Relaxed structures: Fm-3m Xe(110) on Imma SiB3(010)

2 cells of Xe(110) on 1 of SiB3(010), with [001] along [001]; the film is strained by +1.3% and −3.5% in the plane and +0.4% along its normal. The learned potential PET-MAD placed the film on the substrate, for up to three pairs of terminations. DFT then relaxed up to 6 Å on each side of the interface, with the rest of the substrate held and the rest of the film rigid, and the same atoms of each slab alone.

The interface (B96Si32Xe18), relaxed in r2SCAN+rVV10:
146
Lattice="6.1996 0 0 0 8.3524 0 0 0 60.48" pbc="T T F"
Si 6.019 2.188 7.433
Si 3.727 2.213 7.838
Si 6.197 0.407 8.828
Si 3.08 4.143 8.787
B 3.143 0.926 9.321
B 6.157 3.218 9.316
B 6.153 4.951 9.485
B 3.129 7.538 9.453
B 1.695 0.028 9.791
B 1.396 4.169 9.797
B 4.74 4.168 9.899
B 4.545 8.35 9.897
B 2.136 1.465 10.74
B 0.97 2.712 10.739
B 0.944 5.649 10.709
B 2.117 6.888 10.698
B 4.071 1.456 10.802
B 5.23 2.706 10.818
B 5.238 5.648 10.774
B 4.059 6.876 10.765
B 1.428 4.192 11.615
B 1.664 8.346 11.609
B 4.812 4.184 11.704
B 4.476 8.328 11.699
B 3.067 0.897 12.163
B 0.03 3.274 12.163
B 0.025 5.107 12.165
B 3.06 7.417 12.153
Si 3.115 4.177 12.695
Si 6.176 8.349 12.691
Si 2.706 1.936 13.878
Si 0.394 2.24 13.878
Si 0.394 6.112 13.878
Si 2.706 6.417 13.878
Si 6.184 0 15.074
Si 3.116 4.176 15.074
B 3.084 0.926 15.599
B 0.016 3.25 15.599
B 0.016 5.103 15.599
B 3.084 7.426 15.599
B 1.681 0 16.144
B 4.488 0 16.079
B 1.419 4.176 16.144
B 4.812 4.176 16.079
B 2.137 1.463 17.033
B 4.062 1.463 16.993
B 0.963 2.713 17.033
B 5.237 2.713 16.993
B 0.963 5.639 17.033
B 5.237 5.639 16.993
B 2.137 6.89 17.033
B 4.062 6.89 16.993
B 1.712 0 17.948
B 4.519 0 17.882
B 1.388 4.176 17.948
B 4.781 4.176 17.882
B 3.116 0.926 18.427
B 6.184 3.25 18.427
B 6.184 5.103 18.427
B 3.116 7.426 18.427
Si 0.016 0 18.953
Si 3.084 4.176 18.953
Si 3.494 1.936 20.149
Si 5.806 2.24 20.149
Si 5.806 6.112 20.149
Si 3.494 6.417 20.149
Si 0.016 0 21.345
Si 3.084 4.176 21.345
B 3.116 0.926 21.87
B 6.184 3.25 21.87
B 6.184 5.103 21.87
B 3.116 7.426 21.87
B 1.712 0 22.35
B 4.519 0 22.416
B 1.388 4.176 22.35
B 4.781 4.176 22.416
B 2.137 1.463 23.265
B 4.062 1.463 23.305
B 0.963 2.713 23.265
B 5.237 2.713 23.305
B 0.963 5.639 23.265
B 5.237 5.639 23.305
B 2.137 6.89 23.265
B 4.062 6.89 23.305
B 1.681 0 24.154
B 4.488 0 24.219
B 1.419 4.176 24.154
B 4.812 4.176 24.219
B 3.084 0.926 24.699
B 0.016 3.25 24.699
B 0.016 5.103 24.699
B 3.084 7.426 24.699
Si 6.184 0 25.224
Si 3.116 4.176 25.224
Si 2.706 1.936 26.42
Si 0.394 2.24 26.42
Si 0.394 6.112 26.42
Si 2.706 6.417 26.42
Si 6.182 0.015 27.624
Si 3.115 4.181 27.611
B 3.068 0.933 28.147
B 0.009 3.258 28.124
B 3.08 7.445 28.146
B 0.03 5.104 28.15
B 4.481 0.025 28.616
B 4.809 4.195 28.604
B 1.675 -0.001 28.7
B 1.426 4.168 28.687
B 4.054 1.473 29.533
B 5.211 2.714 29.507
B 5.239 5.657 29.518
B 4.069 6.916 29.529
B 2.119 1.452 29.598
B 0.945 2.696 29.558
B 0.986 5.638 29.591
B 2.152 6.897 29.59
B 4.532 0.032 30.441
B 4.706 4.199 30.42
B 1.446 4.157 30.504
B 1.71 8.337 30.546
B 6.166 3.44 30.735
B 3.13 0.948 30.949
B 6.179 5.143 31.02
B 3.151 7.425 31
Si 6.185 7.821 31.428
Si 3.087 3.728 31.59
Si 3.776 5.886 32.247
Si 6.026 6.082 32.935
Xe 2.934 7.951 34.995
Xe 2.697 3.768 35.633
Xe 5.812 5.878 37.524
Xe 5.826 1.639 37.551
Xe 2.722 7.923 39.653
Xe 2.709 3.762 39.776
Xe 5.78 1.648 41.958
Xe 5.78 5.824 41.958
Xe 2.68 3.736 44.13
Xe 2.68 7.912 44.13
Xe 5.78 1.648 46.302
Xe 5.78 5.824 46.302
Xe 2.689 3.754 48.509
Xe 2.689 7.93 48.509
Xe 5.769 1.666 50.713
Xe 5.769 5.843 50.713
Xe 2.649 3.73 52.935
Xe 2.649 7.906 52.935

The strained slab of Fm-3m Xe(110) alone (Xe18), relaxed in r2SCAN+rVV10:
18
Lattice="6.1996 0 0 0 8.3524 0 0 0 30.72" pbc="T T F"
Xe 2.666 3.724 6.536
Xe 2.661 7.899 6.537
Xe 5.764 1.637 8.787
Xe 5.767 5.812 8.786
Xe 2.672 3.721 10.989
Xe 2.67 7.897 10.99
Xe 5.776 1.627 13.207
Xe 5.776 5.803 13.207
Xe 2.677 3.715 15.378
Xe 2.677 7.891 15.378
Xe 5.776 1.627 17.551
Xe 5.776 5.803 17.551
Xe 2.686 3.733 19.758
Xe 2.686 7.909 19.758
Xe 5.766 1.645 21.962
Xe 5.766 5.821 21.962
Xe 2.646 3.709 24.184
Xe 2.646 7.885 24.184
